Relaxed structures: I4/mmm In(110) on P63/m Nb3Te4(10-10)

10 cells of In(110) on 3 of Nb3Te4(10-10), with [2-2-1] along [1-210]; the film is strained by +4.0% and +2.5% in the plane and −5.0% along its normal. The learned potential PET-MAD placed the film on the substrate, for up to three pairs of terminations. DFT then relaxed up to 6 Å on each side of the interface, with the rest of the substrate held and the rest of the film rigid, and the same atoms of each slab alone.

The interface (In50Nb36Te48), relaxed in r2SCAN+rVV10:
134
Lattice="0 10.7519 0 -10.9446 0 0 0 0 40.96" pbc="T T F"
Te -8.206 1.991 6.518
Te -4.557 1.991 6.518
Te -0.909 1.991 6.518
Te -10.031 5.29 6.834
Te -6.383 5.29 6.834
Te -2.735 5.29 6.834
Te -10.032 9.3 7.021
Te -6.384 9.3 7.021
Te -2.735 9.3 7.021
Nb -8.208 7.309 7.753
Nb -4.559 7.309 7.753
Nb -0.911 7.309 7.753
Nb -10.032 1.357 8.485
Nb -6.384 1.357 8.485
Nb -2.736 1.357 8.485
Nb -8.209 3.821 8.599
Nb -4.561 3.821 8.599
Nb -0.913 3.821 8.599
Nb -10.034 8.433 9.714
Nb -6.386 8.433 9.714
Nb -2.738 8.433 9.714
Te -8.207 10.644 10.153
Te -4.559 10.644 10.153
Te -0.911 10.644 10.153
Te -8.211 6.372 10.312
Te -4.563 6.372 10.312
Te -0.914 6.372 10.312
Te -10.032 3.154 10.6
Te -6.383 3.154 10.6
Te -2.735 3.154 10.6
Nb -10.033 0.667 12.298
Nb -6.384 0.667 12.298
Nb -2.736 0.667 12.298
Te -10.033 8.653 12.64
Te -6.384 8.653 12.64
Te -2.736 8.653 12.64
Te -8.208 2.099 13.842
Te -4.56 2.099 13.842
Te -0.912 2.099 13.842
Nb -8.208 10.085 14.184
Nb -4.56 10.085 14.184
Nb -0.912 10.085 14.184
Te -8.208 7.535 15.778
Te -4.56 7.535 15.778
Te -0.912 7.535 15.778
Te -10.033 0 16.345
Te -6.384 0 16.345
Te -2.736 0 16.345
Te -10.033 4.258 16.379
Te -6.384 4.258 16.379
Te -2.736 4.258 16.379
Nb -8.208 2.205 16.848
Nb -4.56 2.205 16.848
Nb -0.912 2.205 16.848
Nb -10.033 6.914 17.791
Nb -6.384 6.914 17.791
Nb -2.736 6.914 17.791
Nb -8.208 9.214 18.003
Nb -4.56 9.214 18.003
Nb -0.912 9.214 18.003
Nb -10.037 3.171 18.949
Nb -6.377 3.171 18.944
Nb -2.74 3.171 18.95
Te -8.207 1.126 19.419
Te -4.56 1.119 19.416
Te -0.914 1.123 19.419
Te -8.208 5.382 19.458
Te -4.56 5.386 19.46
Te -0.914 5.383 19.464
Te -10.031 8.609 20.016
Te -6.385 8.613 20.014
Te -2.736 8.607 20.017
Nb -10.022 6.067 21.639
Nb -6.391 6.099 21.626
Nb -2.748 6.07 21.643
Te -10.035 3.227 21.93
Te -2.755 3.243 21.941
Te -6.368 3.273 21.919
Te -8.221 7.492 23.227
Te -4.554 7.494 23.209
Te -0.892 7.458 23.22
Nb -8.219 4.708 23.363
Nb -4.563 4.724 23.409
Nb -0.912 4.673 23.395
In -9.788 10.48 24.844
In -1.052 2.063 24.928
In -7.925 2.241 24.901
In -2.97 10.158 24.984
In -4.458 2.447 25.191
In -6.199 10.502 25.221
In -6.521 5.639 25.501
In -2.646 5.517 25.571
In -10.059 4.862 25.684
In -10.724 7.841 26.407
In -5.626 8.261 27.169
In -2.657 8.033 27.325
In -0.663 10.736 27.38
In -8.313 9.761 27.466
In -9.592 2.389 27.552
In -3.481 1.036 27.655
In -6.452 2.021 27.723
In -1.501 3.882 27.846
In -4.775 4.972 27.829
In -8.394 6.197 27.872
In -8.261 0.762 29.962
In -0.6 1.837 29.962
In -3.884 2.912 29.962
In -7.167 3.987 29.962
In -10.45 5.062 29.962
In -2.789 6.138 29.962
In -6.072 7.213 29.962
In -9.356 8.288 29.962
In -1.695 9.363 29.962
In -4.978 10.438 29.962
In -2.788 0.756 32.179
In -6.071 1.831 32.179
In -9.355 2.907 32.179
In -1.694 3.982 32.179
In -4.977 5.057 32.179
In -8.26 6.132 32.179
In -0.599 7.207 32.179
In -3.882 8.283 32.179
In -7.166 9.358 32.179
In -10.449 10.433 32.179
In -8.26 0.76 34.397
In -0.599 1.836 34.397
In -3.882 2.911 34.397
In -7.166 3.986 34.397
In -10.449 5.061 34.397
In -2.788 6.136 34.397
In -6.071 7.211 34.397
In -9.355 8.287 34.397
In -1.693 9.362 34.397
In -4.977 10.437 34.397

The strained slab of I4/mmm In(110) alone (In50), relaxed in r2SCAN+rVV10:
50
Lattice="0 10.7519 0 -10.9446 0 0 0 0 22.4" pbc="T T F"
In -8.341 0.758 6.596
In -0.679 1.833 6.596
In -3.963 2.908 6.596
In -7.246 3.983 6.596
In -10.53 5.059 6.596
In -2.868 6.134 6.596
In -6.152 7.209 6.596
In -9.435 8.284 6.596
In -1.774 9.359 6.596
In -5.057 10.434 6.596
In -2.868 0.758 8.898
In -6.152 1.834 8.898
In -9.435 2.909 8.898
In -1.774 3.984 8.898
In -5.057 5.059 8.898
In -8.341 6.135 8.898
In -0.679 7.21 8.898
In -3.963 8.285 8.898
In -7.246 9.36 8.898
In -10.53 10.435 8.898
In -8.34 0.758 11.203
In -0.679 1.833 11.203
In -3.962 2.908 11.203
In -7.245 3.983 11.203
In -10.529 5.059 11.203
In -2.868 6.134 11.203
In -6.151 7.209 11.203
In -9.434 8.284 11.203
In -1.773 9.359 11.203
In -5.056 10.434 11.203
In -2.866 0.752 13.42
In -6.15 1.827 13.42
In -9.433 2.903 13.42
In -1.772 3.978 13.42
In -5.055 5.053 13.42
In -8.339 6.128 13.42
In -0.677 7.204 13.42
In -3.961 8.279 13.42
In -7.244 9.354 13.42
In -10.528 10.429 13.42
In -8.338 0.756 15.639
In -0.677 1.832 15.639
In -3.961 2.907 15.639
In -7.244 3.982 15.639
In -10.527 5.057 15.639
In -2.866 6.132 15.639
In -6.15 7.207 15.639
In -9.433 8.283 15.639
In -1.772 9.358 15.639
In -5.055 10.433 15.639

The interface (In50Nb36Te48), relaxed in r2SCAN+rVV10:
134
Lattice="0 10.7519 0 -10.9446 0 0 0 0 40.96" pbc="T T F"
Te -10.031 3.239 6.509
Te -6.383 3.239 6.509
Te -2.735 3.239 6.509
Nb -10.032 5.915 6.505
Nb -6.384 5.915 6.505
Nb -2.736 5.915 6.505
Te -8.21 7.57 7.77
Te -4.562 7.57 7.77
Te -0.914 7.57 7.77
Nb -8.206 4.706 8.143
Nb -4.558 4.706 8.143
Nb -0.909 4.706 8.143
Te -8.21 2.136 9.772
Te -4.562 2.136 9.772
Te -0.913 2.136 9.772
Te -10.031 5.372 10.334
Te -6.383 5.372 10.334
Te -2.735 5.372 10.334
Te -10.032 9.61 10.35
Te -6.384 9.61 10.35
Te -2.736 9.61 10.35
Nb -8.21 7.571 10.833
Nb -4.562 7.571 10.833
Nb -0.913 7.571 10.833
Nb -10.033 1.538 11.78
Nb -6.384 1.538 11.78
Nb -2.736 1.538 11.78
Nb -8.208 3.838 11.993
Nb -4.56 3.838 11.993
Nb -0.912 3.838 11.993
Nb -10.033 8.547 12.935
Nb -6.384 8.547 12.935
Nb -2.736 8.547 12.935
Te -8.208 0 13.438
Te -4.56 0 13.438
Te -0.912 0 13.438
Te -8.208 6.494 13.404
Te -4.56 6.494 13.404
Te -0.912 6.494 13.404
Te -10.033 3.217 14.005
Te -6.384 3.217 14.005
Te -2.736 3.217 14.005
Nb -10.033 0.667 15.6
Nb -6.384 0.667 15.6
Nb -2.736 0.667 15.6
Te -10.033 8.653 15.941
Te -6.384 8.653 15.941
Te -2.736 8.653 15.941
Te -8.208 2.099 17.143
Te -4.56 2.099 17.143
Te -0.912 2.099 17.143
Nb -8.208 10.085 17.485
Nb -4.56 10.085 17.485
Nb -0.912 10.085 17.485
Te -8.213 7.55 19.117
Te -4.568 7.547 19.125
Te -0.906 7.549 19.099
Te -2.741 0.044 19.637
Te -10.024 0.051 19.635
Te -6.389 0.054 19.634
Te -10.038 4.319 19.62
Te -6.385 4.324 19.61
Te -2.733 4.316 19.597
Nb -8.207 2.274 20.105
Nb -4.556 2.268 20.096
Nb -0.911 2.26 20.11
Nb -10.038 6.904 21.119
Nb -6.404 6.903 21.133
Nb -2.711 6.889 21.102
Nb -8.207 9.29 21.283
Nb -4.588 9.295 21.277
Nb -0.883 9.287 21.262
Nb -10.054 3.262 22.188
Nb -6.392 3.296 22.176
Nb -2.755 3.29 22.171
Te -0.954 1.235 22.725
Te -8.214 1.25 22.736
Te -4.582 1.272 22.741
Te -4.555 5.438 22.844
Te -0.913 5.408 22.846
Te -8.226 5.403 22.856
Te -2.739 8.681 23.214
Te -10.021 8.673 23.26
Te -6.379 8.673 23.277
In -10.262 2.738 25.235
In -2.808 3.256 25.238
In -6.127 3.818 25.289
In -4.453 7.161 25.526
In -7.038 0.87 25.689
In -1.267 6.391 25.698
In -9.026 5.612 25.76
In -0.856 9.62 25.802
In -3.91 10.747 25.806
In -8.176 8.639 26.056
In -9.608 0.365 27.442
In -1.603 1.455 27.503
In -6.586 6.216 27.578
In -8.126 3.213 27.739
In -3.576 5.123 27.674
In -4.877 2.239 27.793
In -0.382 4.282 27.799
In -5.909 9.531 27.916
In -10.343 7.6 28.008
In -2.773 8.526 27.971
In -7.04 1.049 29.993
In -10.323 2.124 29.993
In -2.662 3.199 29.993
In -5.945 4.274 29.993
In -9.229 5.35 29.993
In -1.567 6.425 29.993
In -4.851 7.5 29.993
In -8.134 8.575 29.993
In -0.473 9.65 29.993
In -3.756 10.726 29.993
In -1.566 1.044 32.211
In -4.85 2.119 32.211
In -8.133 3.194 32.211
In -0.472 4.269 32.211
In -3.755 5.344 32.211
In -7.039 6.42 32.211
In -10.322 7.495 32.211
In -2.661 8.57 32.211
In -5.944 9.645 32.211
In -9.227 10.72 32.211
In -7.038 1.048 34.428
In -10.322 2.123 34.428
In -2.66 3.198 34.428
In -5.944 4.273 34.428
In -9.227 5.348 34.428
In -1.566 6.424 34.428
In -4.849 7.499 34.428
In -8.133 8.574 34.428
In -0.472 9.649 34.428
In -3.755 10.724 34.428
